Relaxed surfaces of Pd5GeSb (P63)

Miller indices refer to the conventional cell with roughly a = 7.4 Å, c = 14.0 Å. A slab's termination, or an adsorbate's site, needn't be the most stable one. Unless it was free, the lattice is the bulk crystal's, which may come from another functional.

A (11-23) slab (24 Ge, 120 Pd and 24 Sb atoms), relaxed in r2SCAN+rVV10 with the first 63 atoms held:
168
Lattice="12.8655 0 0 6.4327 17.8806 0 0 0 25.7705" pbc="T T F"
Pd 12.865 16.434 10.729
Pd 6.474 1.617 10.84
Sb 4.205 8.734 10.815
Ge 4.288 4.725 10.897
Sb 12.982 8.698 10.86
Sb 8.543 8.608 10.973
Pd 2.654 6.701 11.212
Pd 5.959 6.662 11.261
Pd 6.907 15.61 11.252
Pd 10.211 15.571 11.301
Pd 12.617 13.705 11.444
Pd 17.465 13.638 11.529
Pd 10.784 4.446 11.845
Ge 6.433 11.994 11.94
Pd 8.514 13.369 11.866
Pd 15.046 15.059 11.943
Pd 2.144 0.149 12
Pd 4.032 2.475 11.971
Pd 10.721 0.282 12.106
Pd 8.908 2.394 12.072
Ge 10.721 12.248 12.142
Pd 1.833 4.178 12.181
Pd 12.865 6.337 12.181
Pd 6.392 9.444 12.237
Pd 6.681 4.11 12.266
Ge 15.01 12.509 12.35
Pd 12.791 2.118 12.419
Pd 12.94 11.095 12.373
Pd 3.958 10.818 12.72
Pd 8.833 10.738 12.821
Pd 11.267 17.817 12.95
Pd 14.464 8.81 13.033
Pd 11.308 8.855 12.977
Pd 14.423 17.773 13.005
Sb 17.188 15.764 13.213
Sb 12.749 15.674 13.326
Ge 6.433 1.897 13.392
Sb 8.66 15.638 13.371
Pd 4.252 4.899 13.475
Pd 4.288 7.932 13.452
Ge 2.144 2.151 13.595
Pd 8.577 8.065 13.558
Pd 6.433 14.12 13.633
Sb 10.638 6.42 13.719
Pd 6.474 17.183 13.745
Ge 10.721 2.411 13.802
Sb 6.549 6.384 13.765
Sb 14.976 6.294 13.878
Pd 9.087 4.387 14.117
Pd 12.392 4.348 14.166
Pd 13.339 13.296 14.156
Pd 16.644 13.257 14.205
Pd 6.184 11.391 14.349
Pd 11.032 11.323 14.434
Pd 4.351 2.132 14.749
Ge 12.865 9.68 14.844
Pd 14.947 11.055 14.77
Pd 8.613 12.745 14.848
Pd 10.465 0.161 14.876
Pd 15.01 15.715 14.905
Pd 2.475 0.08 14.977
Ge 4.288 9.934 15.047
Pd 10.721 15.848 15.01
Pd 4.705 4.549 7.259
Pd 8.138 4.58 7.309
Pd 11.493 13.472 7.323
Sb 6.427 2.544 7.38
Sb 10.667 2.525 7.386
Pd 14.331 13.396 7.38
Sb 2.252 2.608 7.482
Ge 6.476 6.381 7.654
Sb 14.57 10.804 7.741
Sb 6.438 11.158 7.838
Pd 8.579 12.829 7.774
Pd 12.943 1.033 7.93
Sb 10.561 11.129 7.938
Pd 16.87 12.302 7.963
Pd 12.87 3.842 8.097
Ge 10.794 7.018 8.186
Ge 15.091 7.22 8.305
Pd 12.25 9.085 8.332
Pd 3.69 9.256 8.258
Pd 9.298 8.917 8.397
Pd 10.354 0.071 8.479
Pd 6.489 0.184 8.48
Pd 5.964 16.134 8.646
Pd 10.892 15.803 8.662
Pd 15.007 15.767 8.948
Pd 10.409 4.769 8.989
Pd 4.486 6.651 9.008
Pd 6.486 8.675 8.969
Pd 8.528 2.435 9.064
Pd 4.341 2.534 9.118
Pd 2.466 4.774 9.138
Ge 12.906 14.403 9.098
Ge 17.082 14.512 9.148
Pd 8.513 17.265 9.136
Pd 13.016 6.455 9.272
Ge 8.519 14.808 9.348
Pd 8.262 6.507 9.366
Pd 12.783 11.744 9.383
Pd 6.442 13.431 9.428
Pd 6.37 4.402 9.505
Pd 10.354 13.115 9.841
Pd 15.152 13.128 9.978
Pd 1.664 2.207 10.097
Pd 11.193 2.293 10.088
Pd 5.032 11.084 10.143
Pd 7.996 11.075 10.053
Sb 4.303 0.173 10.226
Sb 8.64 0.095 10.388
Sb 12.739 0.179 10.423
Ge 12.886 4.2 10.507
Pd 15.007 10.412 10.547
Pd 10.703 10.253 10.6
Ge 8.573 4.444 10.708
Pd 10.643 7.116 10.736
Pd 12.991 1.761 15.097
Pd 8.286 1.866 15.083
Pd 6.445 4.003 15.081
Pd 12.828 7.152 15.097
Ge 8.571 10.214 15.23
Pd 12.764 17.753 15.243
Pd 6.498 8.772 15.29
Pd 10.426 8.538 15.593
Pd 15.359 8.314 15.691
Pd 4.878 6.482 15.824
Pd 17.705 15.462 15.819
Pd 8.012 6.421 15.878
Pd 8.016 15.468 15.876
Pd 10.705 5.57 16.323
Sb 10.756 13.399 16.31
Ge 6.412 17.458 16.291
Pd 10.667 2.641 16.357
Pd 2.154 5.57 16.44
Sb 6.371 13.446 16.414
Pd 12.826 11.738 16.528
Sb 15.024 13.251 16.49
Pd 12.897 14.827 16.539
Pd 2.284 2.502 16.647
Pd 4.356 11.825 16.625
Ge 14.913 17.711 16.553
Sb 4.294 4.044 16.75
Ge 4.33 0.173 16.753
Sb 12.906 4.027 16.851
Pd 6.073 2.028 17.044
Sb 8.481 3.89 16.95
Pd 7.074 11 17.05
Pd 10.073 10.932 17.082
Pd 12.619 9.124 17.256
Pd 4.649 9.137 17.375
Pd 8.438 8.703 17.478
Pd 15.046 10.398 17.521
Pd 15.489 15.568 17.604
Pd 17.16 17.74 17.581
Ge 6.388 7.43 17.739
Pd 8.601 13.44 17.744
Pd 10.365 15.711 17.676
Pd 8.489 17.696 17.672
Pd 12.819 1.557 17.848
Pd 12.852 6.481 17.91
Ge 10.688 7.661 17.891
Pd 12.878 17.197 17.87
Pd 6.338 5.007 17.956
Ge 14.816 8.001 18.074
Pd 6.412 15.734 18.062
Pd 3.962 6.621 18.334
Pd 8.857 6.13 18.436

A (10-11) slab (12 Ge, 60 Pd and 12 Sb atoms), relaxed in r2SCAN+rVV10 with the first 32 atoms held:
84
Lattice="7.4279 0 0 3.7139 15.3933 0 0 0 25.5288" pbc="T T F"
Pd 2.371 8.22 10.908
Pd 0.923 3.605 10.988
Pd 5.974 2.058 11.072
Sb 8.579 12.736 11.081
Pd 6.481 14.326 11.075
Pd 4.66 6.587 11.167
Pd 3.714 13.694 11.43
Ge 7.428 8.771 11.526
Pd 3.714 3.696 11.552
Pd 2.729 10.869 11.929
Sb 6.219 4.578 12.086
Pd 5.059 9.281 12.103
Ge 7.428 0.626 12.5
Pd 2.369 1.396 12.512
Pd 1.892 5.953 12.545
Pd 8.771 15.192 12.483
Sb 5.067 11.861 12.984
Pd 6.529 7.154 13.225
Ge 3.714 7.579 13.338
Pd 7.428 12.952 13.449
Pd 8.882 8.619 13.543
Pd 4.699 2.298 13.83
Sb 2.361 3.744 13.897
Pd 5.186 14.541 13.898
Pd 4.589 5.268 14.034
Pd 10.267 12.956 14.052
Pd 7.428 4.808 14.423
Pd 3.714 10.049 14.474
Ge 3.714 0.032 14.587
Pd 6.513 0.344 14.799
Pd 6.505 9.561 14.771
Sb 8.637 11.028 14.796
Sb 8.908 14.569 7.185
Pd 2.469 10.014 7.572
Ge 7.414 10.148 7.614
Pd 0.08 0.306 7.697
Pd 5.141 11.031 7.888
Sb 6.02 6.59 8.035
Pd 2.975 0.132 8.281
Pd 5.15 1.841 8.255
Pd 8.004 4.88 8.313
Pd 8.349 7.891 8.333
Pd 7.5 12.652 8.43
Pd 3.669 7.628 8.527
Ge 7.395 2.605 8.802
Sb 5.019 13.622 8.809
Pd 2.648 2.909 8.933
Pd 10.257 12.321 9.011
Pd 5.373 4.387 9.339
Pd 5.972 8.836 9.47
Ge 3.711 9.963 9.718
Sb 2.623 5.537 9.788
Pd 9.237 14.94 9.75
Pd 8.306 10.36 9.905
Pd 0.936 0.81 10.193
Ge 3.695 1.251 10.424
Pd 7.396 6.471 10.527
Pd 5.732 11.576 10.526
Pd 2.266 6.278 15.223
Pd 1.89 1.639 15.319
Ge 7.425 7.254 15.53
Pd 5.442 12.225 15.516
Pd 4.635 7.669 15.692
Sb 6.334 2.842 15.796
Pd 8.307 13.573 15.955
Pd 3.721 3.718 16.299
Ge 3.707 13.949 16.314
Pd 9.333 8.883 16.395
Pd 4.596 0.925 16.804
Pd 6.014 5.522 16.788
Pd 10.141 11.674 16.902
Pd 5.97 14.77 16.877
Pd 0.985 3.816 17.006
Sb 4.728 10.024 17.103
Pd 7.383 11.028 17.166
Ge 3.613 5.998 17.268
Pd 7.45 0.968 17.409
Pd 6.716 8.367 17.526
Pd 8.643 6.415 17.7
Sb 2.488 1.881 18.042
Pd 5.68 3.089 18.223
Pd 5.04 12.521 18.214
Ge 7.39 13.234 18.238
Pd 9.657 14.188 18.248

A (11-21) slab (18 Ge, 90 Pd and 18 Sb atoms), relaxed in r2SCAN+rVV10 with the first 45 atoms held:
126
Lattice="12.8655 0 0 6.4327 14.4695 0 0 0 25.1321" pbc="T T F"
Ge 6.433 9.97 10.73
Ge 15.01 10.284 10.813
Ge 10.721 10.606 10.898
Pd 11.308 0.753 11.145
Pd 4.834 7.997 11.111
Pd 1.598 0.735 11.214
Pd 7.99 7.979 11.18
Pd 8.613 5.067 11.296
Pd 6.184 3.627 11.384
Pd 6.433 12.597 11.427
Pd 11.032 3.599 11.488
Pd 2.082 3.488 11.904
Pd 17.217 10.73 11.878
Pd 4.288 0.099 11.951
Pd 8.577 0.263 11.994
Pd 12.907 7.736 12.094
Sb 10.755 6.222 12.177
Sb 6.316 6.185 12.316
Pd 8.266 10.62 12.294
Sb 15.093 6.171 12.372
Pd 13.114 10.592 12.399
Ge 12.865 2.258 12.524
Ge 4.288 2.573 12.608
Ge 8.577 2.894 12.693
Pd 10.465 8.976 12.785
Sb 17.071 13.291 12.803
Pd 15.34 8.942 12.91
Sb 12.982 13.276 12.859
Sb 8.543 13.239 12.998
Pd 12.865 4.885 13.222
Pd 10.685 11.799 13.189
Pd 6.507 1.609 13.282
Pd 6.358 8.828 13.339
Pd 10.391 1.495 13.711
Pd 8.577 6.857 13.746
Pd 12.824 0.043 13.821
Pd 2.4 1.462 13.836
Pd 4.288 7.021 13.789
Pd 6.907 4.341 14.032
Pd 5.959 11.572 14.043
Pd 15.52 11.589 13.983
Pd 10.211 4.325 14.092
Ge 12.865 9.017 14.319
Ge 8.577 9.331 14.403
Ge 17.154 9.652 14.488
Ge 12.809 10.87 7.413
Ge 17.158 11.629 7.642
Pd 5.174 1.71 7.707
Pd 7.961 1.764 7.719
Pd 10.961 9.024 7.735
Pd 14.485 8.978 7.717
Pd 12.864 13.475 7.827
Pd 12.497 4.634 7.927
Pd 4.412 4.346 8.142
Pd 14.951 5.943 8.136
Pd 2.21 1.336 8.405
Pd 8.691 4.596 8.445
Pd 10.756 11.635 8.427
Pd 10.684 1.056 8.507
Sb 4.322 7.165 8.459
Sb 12.691 7.204 8.525
Sb 8.754 7.248 8.557
Pd 6.509 8.602 8.672
Pd 14.791 11.598 8.706
Pd 6.516 11.536 8.814
Ge 6.541 3.342 8.949
Ge 10.72 3.449 9.027
Sb 6.584 14.245 9.125
Sb 10.626 14.23 9.077
Ge 2.15 3.759 9.193
Pd 16.877 9.808 9.176
Sb 14.929 14.218 9.273
Pd 8.836 9.96 9.398
Pd 6.476 5.87 9.541
Pd 12.942 2.555 9.726
Pd 12.785 9.761 9.762
Pd 17.053 12.802 9.798
Pd 3.981 2.374 10.185
Pd 14.998 7.825 10.222
Pd 10.728 7.899 10.205
Pd 6.39 0.958 10.296
Pd 8.784 2.447 10.271
Pd 9.056 12.59 10.389
Pd 13.238 5.377 10.451
Pd 12.364 12.545 10.48
Pd 3.891 5.316 10.64
Pd 11.273 7.024 14.661
Pd 14.365 7.015 14.743
Pd 11.316 14.208 14.736
Pd 2.277 4.218 14.795
Pd 14.472 14.241 14.763
Pd 4.613 2.704 15.019
Pd 12.624 2.712 14.952
Pd 12.893 11.668 14.988
Pd 8.501 2.569 15.443
Pd 17.129 13.617 15.524
Pd 6.469 6.74 15.606
Pd 10.897 9.751 15.556
Pd 8.661 13.776 15.647
Pd 14.787 9.647 15.718
Sb 12.74 5.201 15.973
Sb 4.304 5.409 16.027
Pd 6.443 9.405 16.005
Sb 8.582 5.216 16.113
Ge 6.462 1.388 16.183
Ge 10.698 1.642 16.175
Ge 2.137 1.859 16.222
Pd 8.539 10.989 16.243
Pd 8.894 7.957 16.348
Pd 3.998 8.019 16.469
Pd 17.162 10.94 16.583
Sb 10.755 12.252 16.601
Sb 6.446 12.476 16.58
Pd 12.849 0.635 16.732
Sb 14.977 12.301 16.748
Pd 6.358 3.856 16.776
Pd 12.682 7.96 16.829
Pd 4.19 0.825 17.154
Pd 10.71 6.104 17.247
Pd 12.817 13.63 17.238
Pd 8.822 0.495 17.262
Pd 14.915 5.989 17.302
Pd 13.58 3.332 17.519
Pd 3.483 3.47 17.503
Pd 12.943 10.626 17.507
Ge 14.815 8.413 17.83

A (10-14) slab (24 Ge, 120 Pd and 24 Sb atoms), relaxed in r2SCAN+rVV10 with the first 60 atoms held:
168
Lattice="7.4279 0 0 0 29.2858 0 0 0 26.6887" pbc="T T F"
Ge 0 9.479 11.095
Pd 2.369 24.573 11.273
Pd 4.629 9.712 11.391
Pd 0.923 27.254 11.374
Pd 3.714 17.089 11.625
Sb 2.563 0.15 11.717
Pd 0.875 3.129 11.738
Pd 6.481 17.808 11.719
Pd 3.714 2.527 11.774
Ge 3.714 7.436 11.826
Pd 6.505 11.778 11.827
Sb 5.067 14.69 11.772
Pd 3.714 12.347 11.881
Pd 3.714 26.99 11.881
Pd 4.613 19.898 12.148
Ge 3.714 22.238 12.118
Pd 2.815 5.124 12.219
Pd 6.513 22.36 12.475
Pd 0 0.562 12.649
Ge 0 5.397 12.564
Pd 1.345 7.499 12.594
Pd 1.908 10.279 12.642
Ge 0 20.04 12.564
Sb 1.209 12.938 12.725
Pd 0 15.286 12.798
Sb 6.219 27.376 12.836
Pd 4.699 24.505 12.868
Pd 4.66 0.249 13.303
Pd 5.956 3.081 13.33
Pd 2.839 14.928 13.284
Pd 5.168 6.107 13.35
Pd 6.443 8.875 13.405
Pd 1.343 17.658 13.365
Pd 2.26 20.313 13.588
Pd 1.806 23.101 13.631
Sb 4.865 10.879 13.844
Sb 2.361 25.624 13.788
Ge 3.714 18.311 13.874
Pd 1.892 28.203 14.027
Pd 2.371 1.713 14.074
Pd 5.536 13.488 14.066
Pd 5.186 16.29 14.109
Ge 3.714 3.827 14.166
Pd 6.083 18.921 14.344
Pd 4.637 21.602 14.446
Pd 0.915 4.06 14.463
Pd 0 11.437 14.697
Sb 1.353 9.038 14.844
Pd 2.767 12.156 14.79
Sb 6.277 23.784 14.788
Pd 0 26.161 14.846
Pd 4.589 26.763 14.81
Ge 0 1.784 14.898
Pd 2.791 6.126 14.899
Pd 0 6.695 14.952
Pd 0 21.338 14.952
Pd 0.899 14.246 15.22
Ge 0 16.586 15.19
Pd 6.529 28.758 15.291
Pd 2.799 16.709 15.547
Pd 6.023 14.355 7.313
Pd 2.896 26.094 7.347
Pd 1.443 28.604 7.304
Sb 2.421 7.793 7.635
Pd 1.307 5.467 7.723
Ge 3.864 0.375 7.789
Pd 1.984 1.932 7.841
Sb 5.062 22.266 7.806
Pd 6.403 0.706 7.922
Pd 1.713 10.293 8.048
Pd 5.556 24.841 8.01
Pd 5.128 27.51 8.037
Pd 2.616 12.893 8.138
Ge 3.809 14.981 8.128
Ge 0.122 12.811 8.485
Pd 0.847 15.208 8.5
Sb 6.143 5.782 8.56
Sb 1.31 20.491 8.625
Pd 7.419 8.108 8.681
Pd 0.045 22.836 8.655
Pd 2.787 23.461 8.652
Pd 4.543 2.549 8.821
Pd 4.647 8.702 8.752
Pd 7.237 3.315 8.857
Pd 2.904 17.116 8.867
Pd 0.098 18.103 8.906
Pd 0.865 25.501 9.047
Ge 7.36 27.743 8.981
Pd 6.487 10.672 9.155
Ge 3.821 11.009 9.382
Pd 3.635 6.209 9.522
Pd 5.649 16.007 9.53
Ge 3.707 25.657 9.538
Pd 2.867 28.052 9.46
Sb 2.409 3.823 9.606
Pd 5.195 13.102 9.564
Sb 4.937 18.595 9.611
Pd 3.714 20.937 9.648
Pd 0.78 0.657 9.912
Pd 6.561 20.593 10.201
Pd 0.845 5.878 10.342
Pd 2.24 8.713 10.253
Pd 1.441 11.747 10.322
Pd 5.051 23.321 10.325
Pd 2.752 14.517 10.407
Pd 5.531 28.776 10.53
Pd 5.976 25.964 10.552
Sb 6.091 1.991 10.833
Sb 1.143 16.55 10.785
Pd 5.53 4.616 10.941
Ge 0.011 23.985 10.87
Pd 6.037 7.374 10.976
Pd 1.848 19.171 10.962
Pd 1.495 21.934 11.047
Ge 3.698 14.378 15.626
Ge 3.72 29.045 15.608
Pd 5.081 1.836 15.691
Pd 5.589 4.608 15.74
Pd 3.734 24.178 15.72
Sb 4.911 7.299 15.797
Pd 3.652 9.647 15.875
Pd 1.07 18.904 15.907
Sb 2.5 21.711 15.912
Pd 6.516 9.327 16.254
Pd 5.1 12.011 16.349
Pd 0.931 23.871 16.332
Pd 1.475 0.438 16.414
Pd 2.257 26.634 16.366
Pd 2.809 3.251 16.475
Pd 5.988 14.616 16.625
Pd 5.595 17.34 16.635
Sb 5.983 19.899 16.935
Sb 1.242 5.273 17.007
Ge 0.078 12.655 17.021
Pd 5.976 25.364 17.041
Pd 0.015 2.912 17.162
Pd 1.827 7.854 17.238
Pd 5.611 22.475 17.165
Ge 0.006 27.447 17.181
Pd 1.456 10.616 17.331
Pd 2.473 13.203 17.444
Pd 0.892 15.836 17.54
Pd 4.559 27.743 17.502
Pd 3.825 5.799 17.688
Pd 6.591 6.661 17.766
Pd 0.76 21.111 17.839
Pd 3.669 15.635 17.947
Pd 3.573 20.456 17.902
Pd 6.504 0.375 18.006
Pd 3.737 1.013 17.996
Sb 2.462 18.013 17.952
Sb 4.977 3.374 18.084
Ge 3.635 25.521 18.128
Pd 4.621 8.673 18.247
Ge 3.75 11.06 18.22
Pd 2.843 23.151 18.25
Pd 6.313 11.01 18.537
Ge 7.367 8.846 18.559
Pd 7.42 18.334 18.563
Pd 1.167 25.467 18.621
Ge 0.072 23.313 18.651
Pd 1.899 28.157 18.676
Pd 4.885 13.338 18.81
Sb 1.338 1.441 18.951
Sb 6.109 15.875 19.041
Pd 4.745 18.187 19.063
Pd 6.458 27.012 19.31
Pd 5.295 24.195 19.357

A (11-22) slab (24 Ge, 120 Pd and 24 Sb atoms), relaxed in r2SCAN+rVV10 with the first 69 atoms held:
168
Lattice="12.8655 0 0 0 15.835 0 0 0 27.9366" pbc="T T F"
Pd 8.266 8.517 11.531
Pd 8.031 13.227 11.518
Pd 4.876 13.261 11.456
Pd 10.465 6.805 11.637
Pd 0.248 8.466 11.627
Pd 6.907 2.008 11.8
Pd 2.475 6.744 11.751
Pd 10.211 1.979 11.856
Pd 8.577 4.524 12.092
Pd 6.358 6.536 12.143
Pd 10.721 12.441 12.092
Pd 4.288 4.673 12.171
Pd 2.144 12.591 12.171
Pd 12.617 0.171 12.339
Pd 4.6 0.12 12.435
Pd 2.18 1.593 12.581
Sb 4.205 11.004 12.632
Pd 10.685 9.463 12.67
Sb 0.117 10.977 12.683
Sb 8.543 10.909 12.81
Pd 8.514 15.753 12.815
Pd 1.557 4.455 13.127
Pd 11.267 4.489 13.064
Ge 0 6.497 13.14
Ge 6.433 14.414 13.14
Ge 8.577 6.784 13.293
Ge 10.721 14.702 13.293
Ge 4.288 7.078 13.449
Pd 2.654 9.078 13.395
Ge 2.144 14.995 13.449
Pd 5.959 9.049 13.451
Sb 4.322 2.519 13.7
Pd 0.075 13.61 13.731
Sb 12.749 2.451 13.827
Sb 8.66 2.424 13.879
Pd 6.392 11.962 13.9
Pd 6.474 4.012 13.962
Pd 3.958 13.402 14.123
Pd 8.833 13.341 14.237
Pd 6.433 0.98 14.415
Pd 10.784 6.977 14.431
Pd 0 8.897 14.415
Pd 11.308 11.519 14.736
Pd 1.833 6.775 14.811
Pd 1.598 11.485 14.798
Pd 4.032 5.063 14.917
Pd 6.681 6.724 14.907
Pd 8.908 5.002 15.031
Pd 3.778 0.236 15.136
Pd 0.474 0.266 15.08
Pd 2.144 2.781 15.372
Pd 12.791 4.794 15.423
Pd 4.288 10.699 15.372
Pd 10.721 2.931 15.451
Pd 8.577 10.849 15.451
Pd 6.184 14.264 15.619
Pd 11.032 14.213 15.715
Sb 10.638 9.262 15.912
Pd 8.613 15.686 15.861
Pd 4.252 7.721 15.95
Sb 6.549 9.234 15.963
Sb 2.111 9.167 16.09
Pd 2.082 14.011 16.095
Pd 4.834 2.747 16.344
Pd 7.99 2.713 16.407
Ge 6.433 4.755 16.42
Ge 0 12.672 16.42
Ge 2.144 5.042 16.573
Ge 4.288 12.96 16.573
Sb 4.244 5.994 7.273
Sb 8.683 5.993 7.342
Pd 6.455 7.434 7.654
Pd 6.488 4.616 7.916
Pd 11.006 10.243 8.025
Pd 12.857 12.459 7.998
Pd 1.464 14.954 8.333
Pd 11.513 14.972 8.297
Pd 4.026 8.601 8.374
Pd 8.876 8.494 8.521
Pd 6.641 10.145 8.454
Pd 1.664 10.306 8.564
Pd 0.099 3.934 8.717
Pd 2.095 6.205 8.822
Pd 4.046 3.73 8.875
Pd 10.77 6.37 8.876
Pd 12.806 8.156 8.895
Pd 8.613 14.422 8.924
Pd 4.255 14.257 8.953
Pd 6.185 1.975 9.102
Pd 10.902 1.683 9.215
Pd 8.604 3.365 9.339
Sb 10.607 12.732 9.269
Sb 6.509 12.757 9.268
Pd 2.141 1.704 9.529
Pd 4.229 11.164 9.5
Sb 2.161 12.71 9.464
Ge 0.045 0.364 9.897
Pd 8.058 6.2 9.909
Pd 4.744 6.333 9.887
Ge 6.42 8.261 9.946
Ge 4.307 0.687 9.974
Ge 8.554 0.92 10.009
Ge 2.164 8.448 9.98
Ge 10.73 8.768 10.131
Pd 9.089 10.806 10.086
Pd 12.299 10.783 10.248
Sb 10.816 4.223 10.34
Sb 2.145 4.164 10.529
Sb 6.306 4.24 10.522
Pd 6.513 15.356 10.463
Pd 0.039 5.824 10.736
Pd 12.828 13.662 10.692
Pd 10.382 15.127 10.853
Pd 2.388 15.121 10.972
Pd 12.861 2.671 11.148
Pd 4.338 8.766 11.188
Pd 6.453 10.722 11.158
Ge 10.71 5.408 16.647
Pd 9.046 7.393 16.697
Ge 8.618 13.284 16.72
Pd 12.583 7.392 16.863
Sb 10.728 0.752 17.015
Pd 6.501 11.873 17.013
Pd 0.035 2.239 17.117
Pd 12.833 10.266 17.139
Sb 2.279 0.673 17.237
Sb 6.247 0.698 17.252
Pd 10.475 11.774 17.372
Pd 2.419 11.604 17.481
Pd 12.84 15.052 17.646
Pd 4.389 5.216 17.741
Pd 6.4 7.164 17.702
Pd 4.863 9.706 17.99
Pd 8.282 5.078 18.053
Pd 7.99 9.667 18.057
Pd 10.477 3.354 18.205
Pd 12.816 4.886 18.153
Pd 7.141 14.382 18.334
Pd 2.324 3.357 18.419
Pd 8.617 1.025 18.617
Pd 10.707 9.079 18.617
Pd 10.191 14.376 18.596
Pd 6.408 3.06 18.668
Pd 2.071 6.389 18.663
Pd 2.18 9.149 18.762
Pd 4.184 1.34 18.864
Pd 12.699 12.585 18.931
Pd 10.672 6.297 18.964
Pd 4.582 12.611 18.955
Pd 2.22 14.069 19.021
Pd 8.455 12.204 19.171
Sb 4.266 7.492 19.446
Sb 12.845 7.692 19.528
Pd 1.316 0.932 19.637
Pd 11.298 1.073 19.586
Ge 12.846 2.97 19.557
Sb 8.413 7.381 19.587
Ge 6.371 11.05 19.635
Ge 8.587 3.224 19.702
Ge 4.334 3.701 19.764
Ge 10.701 11.331 19.826
Pd 6.092 5.526 19.932
Ge 2.097 11.682 19.903
Pd 0.022 10.218 20.123
Sb 12.546 14.77 20.334
Pd 6.331 8.724 20.37
Pd 4.043 10.339 20.511
Pd 8.864 9.874 20.617

A (10-13) slab (18 Ge, 90 Pd and 18 Sb atoms), relaxed in r2SCAN+rVV10 with the first 48 atoms held:
126
Lattice="7.4279 0 0 3.7139 23.8327 0 0 0 25.7004" pbc="T T F"
Pd 4.699 15.202 10.737
Ge 7.428 0.073 10.915
Sb 5.067 5.328 10.915
Ge 7.428 10.735 11.011
Pd 9.799 21.797 11.095
Pd 4.629 0.342 11.179
Pd 6.505 2.447 11.345
Pd 3.714 3.018 11.324
Pd 9.32 19.019 11.41
Sb 9.788 16.43 11.505
Pd 9.234 13.908 11.675
Pd 7.428 6.051 11.856
Ge 7.428 21.974 11.904
Pd 2.26 11.138 11.991
Sb 1.209 3.713 12.085
Pd 1.343 8.476 12.112
Pd 1.908 1.065 12.346
Pd 2.839 5.759 12.383
Pd 4.589 17.691 12.371
Ge 3.714 9.189 12.533
Pd 7.428 17.099 12.485
Pd 6.529 19.732 12.591
Pd 4.637 12.527 12.676
Sb 6.277 14.734 12.734
Pd 5.059 22.135 12.656
Pd 6.083 9.855 12.921
Ge 3.714 20.047 12.898
Pd 5.186 7.215 13.026
Pd 7.428 12.33 13.212
Pd 5.536 4.431 13.345
Pd 10.157 23.604 13.284
Sb 4.865 1.815 13.461
Pd 3.714 15.263 13.606
Pd 8.882 20.852 13.586
Pd 9.67 17.849 13.956
Ge 7.428 7.648 14.06
Sb 2.505 12.836 14.11
Pd 7.428 2.479 14.235
Pd 2.767 3.204 14.235
Pd 8.374 15.037 14.295
Pd 0.899 5.332 14.391
Pd 2.799 7.816 14.398
Pd 8.413 9.993 14.512
Sb 1.353 0.119 14.69
Ge 7.428 18.697 14.689
Ge 3.714 5.526 14.786
Pd 6.085 16.588 14.87
Pd 4.629 18.965 14.954
Sb 8.773 10.672 7.178
Ge 3.766 5.175 7.35
Pd 2.551 3.112 7.573
Pd 8.141 5.472 7.675
Pd 7.521 8.369 7.667
Sb 6.165 21.798 7.712
Pd 1.749 0.486 7.777
Pd 2.873 7.414 7.75
Ge 7.533 3.183 8.132
Pd 3.716 11.282 8.121
Pd 5.115 19.478 8.076
Sb 4.942 8.964 8.262
Pd 5.23 13.548 8.381
Pd 5.586 6.365 8.511
Pd 5.79 16.227 8.466
Pd 6.582 10.995 8.616
Pd 3.717 22.264 8.693
Pd 8.387 22.842 8.704
Pd 6.489 1.053 8.84
Pd 5.182 3.553 8.805
Ge 7.566 14.578 8.878
Sb 9.901 19.931 8.862
Ge 3.864 1.396 8.988
Pd 2.663 14.91 8.983
Pd 8.855 12.45 9.249
Pd 8.304 16.982 9.412
Pd 3.593 17.571 9.448
Pd 2.682 4.983 9.627
Pd 1.851 9.667 9.591
Sb 1.121 7.079 9.72
Pd 7.413 20.463 9.792
Pd 1.486 2.146 9.887
Ge 3.722 12.85 10.218
Sb 6.148 18.139 10.231
Pd 5.964 23.028 10.176
Pd 3.712 7.697 10.502
Pd 6.425 8.402 10.511
Pd 4.62 10.548 10.61
Pd 4.597 20.27 10.615
Pd 6.556 13.058 10.654
Pd 5.565 13.758 15.123
Pd 6.443 21.111 15.062
Pd 3.696 21.611 15.093
Sb 6.013 11.172 15.294
Pd 5.588 8.622 15.42
Pd 3.652 0.861 15.626
Pd 5.992 5.908 15.737
Pd 5.09 3.283 15.795
Ge 3.679 16.792 15.763
Sb 8.608 22.331 15.798
Pd 6.501 0.58 16.04
Pd 8.312 12.417 16.12
Pd 9.343 19.605 16.193
Pd 3.623 11.834 16.251
Pd 2.847 14.506 16.291
Pd 8.653 16.842 16.343
Ge 7.495 3.992 16.378
Pd 8.285 7.305 16.47
Pd 2.464 4.606 16.727
Sb 2.452 9.459 16.654
Ge 7.523 14.668 16.71
Pd 1.448 2.007 16.944
Pd 3.662 7.103 16.926
Pd 6.651 18.557 16.96
Pd 5.287 15.516 17.23
Pd 5.494 23.049 17.181
Pd 7.398 9.954 17.262
Sb 4.865 20.415 17.296
Pd 5.984 12.583 17.559
Ge 3.741 2.568 17.762
Pd 4.745 9.828 17.76
Pd 7.506 21.153 17.78
Pd 10.259 21.974 17.84
Sb 6.088 7.507 17.971
Pd 4.592 0.181 18.097
Pd 6.294 2.535 18.083
Pd 4.887 4.91 18.053
Ge 7.363 0.393 18.376
